Relaxed structures: Pm-3m RuAl(110) on Cmc21 Si2N2O(110)

6 cells of RuAl(110) on 3 of Si2N2O(110), with [1-11] along [1-10]; the film is strained by +1.1% and −0.3% in the plane and −0.1% along its normal. The learned potential PET-MAD placed the film on the substrate, for up to three pairs of terminations. DFT then relaxed up to 6 Å on each side of the interface, with the rest of the substrate held and the rest of the film rigid, and the same atoms of each slab alone.

The interface (36 Al, 48 N, 24 O, 36 Ru and 48 Si atoms), relaxed in r2SCAN+rVV10:
192
Lattice="0 5.2174 0 -14.5465 0 0 0 0 43.2" pbc="T T F"
N -13.819 2.259 6.888
N -8.97 2.259 6.888
N -4.121 2.259 6.888
Si -12.316 2.621 7.304
Si -7.467 2.621 7.304
Si -2.618 2.621 7.304
O -11.732 4.103 7.414
O -6.883 4.103 7.414
O -2.034 4.103 7.414
N -11.366 1.462 8.046
N -6.517 1.462 8.046
N -1.668 1.462 8.046
Si -14.519 1.683 8.288
Si -9.67 1.683 8.288
Si -4.821 1.683 8.288
Si -12.12 0.007 8.567
Si -7.272 0.007 8.567
Si -2.423 0.007 8.567
N -13.802 0.19 8.855
N -8.953 0.19 8.855
N -4.104 0.19 8.855
O -14.326 2.77 9.522
O -9.477 2.77 9.522
O -4.628 2.77 9.522
Si -9.701 4.314 9.973
Si -4.852 4.314 9.973
Si -0.003 4.314 9.973
N -11.379 4.71 10.031
N -6.53 4.71 10.031
N -1.681 4.71 10.031
N -13.799 4.506 11.512
N -8.95 4.506 11.512
N -4.102 4.506 11.512
Si -12.126 4.879 11.575
Si -7.277 4.879 11.575
Si -2.429 4.879 11.575
O -11.867 1.174 12.106
O -7.019 1.174 12.106
O -2.17 1.174 12.106
N -11.373 3.775 12.666
N -6.524 3.775 12.666
N -1.675 3.775 12.666
Si -9.699 4.005 12.982
Si -4.85 4.005 12.982
Si -0.001 4.005 12.982
Si -12.123 2.328 13.22
Si -7.274 2.328 13.22
Si -2.425 2.328 13.22
N -13.797 2.558 13.536
N -8.948 2.558 13.536
N -4.1 2.558 13.536
O -14.292 5.16 14.096
O -9.443 5.16 14.096
O -4.594 5.16 14.096
Si -9.699 1.455 14.632
Si -4.85 1.455 14.632
Si -0.001 1.455 14.632
N -11.373 1.84 14.697
N -6.524 1.84 14.697
N -1.675 1.84 14.697
N -13.797 1.605 16.174
N -8.948 1.605 16.174
N -4.1 1.605 16.174
Si -12.123 1.991 16.239
Si -7.274 1.991 16.239
Si -2.425 1.991 16.239
O -11.867 3.503 16.774
O -7.019 3.503 16.774
O -2.17 3.503 16.774
N -11.373 0.887 17.334
N -6.524 0.887 17.334
N -1.675 0.887 17.334
Si -9.699 1.118 17.651
Si -4.85 1.118 17.651
Si -0.001 1.118 17.651
Si -12.123 4.658 17.888
Si -7.274 4.658 17.888
Si -2.425 4.658 17.888
N -13.797 4.888 18.204
N -8.948 4.888 18.204
N -4.1 4.888 18.204
O -14.292 2.272 18.765
O -9.443 2.272 18.765
O -4.594 2.272 18.765
Si -9.698 3.783 19.298
Si -4.85 3.785 19.295
Si -0.005 3.782 19.295
N -11.366 4.181 19.368
N -6.526 4.169 19.374
N -1.679 4.173 19.373
N -13.793 3.936 20.821
N -8.94 3.913 20.844
N -4.1 3.96 20.833
Si -7.265 4.298 20.93
Si -12.135 4.395 20.895
Si -2.43 4.371 20.916
O -12.043 0.758 21.287
O -2.155 0.679 21.416
O -6.995 0.575 21.504
N -6.527 3.184 22.03
N -11.364 3.306 22.028
N -1.679 3.301 22.063
Si -9.673 3.37 22.302
Si -4.85 3.456 22.3
Si -0.006 3.613 22.327
Si -12.171 1.839 22.51
Si -7.252 1.725 22.632
Si -2.415 1.802 22.574
N -4.091 2.021 22.84
N -8.953 1.914 22.878
N -13.776 2.242 22.996
O -14.193 4.88 23.274
O -4.567 4.627 23.399
O -9.259 4.482 23.451
N -11.405 1.098 23.81
Si -9.766 0.771 23.916
Si -4.785 0.946 24.015
Si -0.022 1.085 24.003
N -6.494 1.288 24.116
N -1.712 1.295 24.064
Al -6.703 0.205 25.772
Ru -11.414 1.112 25.838
Al -1.752 2.226 25.767
Ru -13.812 2.67 25.849
Ru -6.505 2.798 25.838
Ru -9.02 4.552 25.814
Al -4.162 3.712 25.942
Ru -1.83 4.775 25.874
Al -13.807 0.084 26.148
Al -8.965 1.985 26.092
Al -11.421 3.694 26.068
Ru -4.171 1.071 26.227
Ru -5.361 4.672 27.947
Al -10.165 0.203 27.987
Ru -7.752 1.065 28.018
Ru -0.511 1.143 28.012
Al -12.634 1.965 28.007
Ru -2.918 2.842 27.966
Al -7.773 3.704 27.971
Al -0.504 3.715 27.952
Al -2.819 0.172 28.144
Al -5.435 2.125 28.088
Ru -10.211 2.808 28.068
Ru -12.586 4.58 28.091
Al -6.547 0.242 30.126
Al -13.84 0.25 30.123
Ru -11.406 1.091 30.112
Ru -4.14 1.127 30.111
Al -8.98 1.96 30.125
Al -1.718 1.971 30.115
Ru -13.836 2.847 30.108
Ru -6.584 2.865 30.131
Al -4.139 3.734 30.095
Ru -8.974 4.58 30.107
Ru -1.677 4.566 30.145
Al -11.396 3.698 30.161
Al -10.195 0.235 32.214
Al -2.921 0.235 32.214
Ru -7.769 1.105 32.23
Ru -0.496 1.105 32.23
Al -12.619 1.975 32.214
Al -5.346 1.975 32.214
Ru -10.194 2.845 32.23
Ru -2.92 2.845 32.23
Al -7.77 3.714 32.214
Al -0.497 3.714 32.214
Ru -12.618 4.584 32.23
Ru -5.345 4.584 32.23
Al -13.832 0.234 34.328
Al -6.559 0.234 34.328
Ru -11.408 1.102 34.294
Ru -4.134 1.102 34.294
Al -8.983 1.973 34.328
Al -1.71 1.973 34.328
Ru -13.832 2.841 34.294
Ru -6.559 2.841 34.294
Al -11.408 3.712 34.328
Al -4.135 3.712 34.328
Ru -8.983 4.581 34.294
Ru -1.71 4.581 34.294
Al -10.196 0.232 36.361
Al -2.923 0.232 36.361
Ru -7.771 1.101 36.392
Ru -0.497 1.101 36.392
Al -12.62 1.971 36.361
Al -5.347 1.971 36.361
Ru -10.195 2.84 36.392
Ru -2.922 2.84 36.392
Al -7.771 3.711 36.361
Al -0.498 3.711 36.361
Ru -12.62 4.579 36.392
Ru -5.346 4.579 36.392

The strained slab of Pm-3m RuAl(110) alone (36 Al and 36 Ru atoms), relaxed in r2SCAN+rVV10:
72
Lattice="0 5.2174 0 -14.5465 0 0 0 0 24" pbc="T T F"
Al -13.806 0.237 6.796
Al -6.534 0.235 6.796
Ru -11.382 1.106 6.767
Ru -4.11 1.108 6.767
Al -8.958 1.978 6.796
Al -1.685 1.977 6.796
Ru -13.807 2.845 6.767
Ru -6.532 2.844 6.767
Al -11.383 3.714 6.796
Al -4.109 3.717 6.796
Ru -8.959 4.586 6.767
Ru -1.685 4.585 6.767
Al -10.171 0.236 8.848
Al -2.898 0.236 8.847
Al -12.595 1.975 8.847
Al -5.322 1.976 8.848
Al -7.747 3.715 8.847
Al -0.473 3.715 8.847
Ru -7.746 1.106 8.873
Ru -0.473 1.106 8.873
Ru -10.171 2.845 8.873
Ru -2.898 2.845 8.873
Ru -12.595 4.584 8.873
Ru -5.322 4.584 8.873
Ru -11.383 1.107 10.942
Ru -4.109 1.107 10.943
Ru -13.807 2.846 10.942
Ru -6.534 2.846 10.942
Ru -8.958 4.585 10.942
Ru -1.685 4.585 10.942
Al -13.807 0.237 10.954
Al -6.533 0.238 10.954
Al -8.958 1.976 10.954
Al -1.685 1.977 10.954
Al -11.382 3.716 10.955
Al -4.109 3.716 10.955
Al -10.17 0.238 13.038
Al -2.897 0.238 13.038
Al -12.595 1.977 13.038
Al -5.321 1.977 13.038
Al -7.746 3.716 13.038
Al -0.472 3.716 13.038
Ru -7.745 1.108 13.055
Ru -0.471 1.108 13.055
Ru -10.169 2.847 13.055
Ru -2.896 2.847 13.055
Ru -12.593 4.586 13.055
Ru -5.32 4.586 13.055
Ru -11.383 1.105 15.118
Ru -4.11 1.105 15.118
Ru -13.807 2.844 15.118
Ru -6.534 2.844 15.118
Ru -8.959 4.583 15.118
Ru -1.685 4.583 15.118
Al -13.808 0.236 15.152
Al -6.534 0.236 15.152
Al -8.959 1.975 15.152
Al -1.685 1.975 15.152
Al -11.383 3.714 15.152
Al -4.11 3.714 15.152
Al -10.171 0.235 17.186
Al -2.898 0.235 17.186
Ru -7.746 1.103 17.216
Ru -0.473 1.103 17.216
Al -12.596 1.974 17.186
Al -5.322 1.974 17.186
Ru -10.171 2.842 17.216
Ru -2.897 2.842 17.216
Al -7.747 3.713 17.186
Al -0.473 3.713 17.186
Ru -12.595 4.582 17.216
Ru -5.322 4.582 17.216
